Relaxed structures from a DFT study of gaseous Si(O)HBr; name: bromohydridooxosilicon

They can include metastable forms and fragments. An ion may have rearranged or come apart. Learned potentials proposed many of the starting structures.

The neutral form of Si(O)HBr (1 Br, 1 H, 1 O and 1 Si atoms, singlet), relaxed in ωB97X-D3(BJ):
4
pbc="F F F"
Si 0.136 0.163 -0.014
O 1.612 0.39 0.2
H -0.848 1.175 -0.431
Br -0.9 -1.727 0.245

The cation of Si(O)HBr (1 Br, 1 H, 1 O and 1 Si atoms, charge +1, doublet), relaxed in ωB97X-D3(BJ):
4
pbc="F F F"
Si -0.024 0.129 -0.032
O 1.566 0.336 0.175
H -0.771 1.331 -0.414
Br -0.771 -1.796 0.271

The anion of Si(O)HBr (1 Br, 1 H, 1 O and 1 Si atoms, charge -1, doublet), relaxed in ωB97X-D3(BJ):
4
pbc="F F F"
Si -0.197 0.475 0.007
O -0.095 0.603 1.551
H -1.316 -0.406 -0.531
Br 1.609 -0.672 -1.026
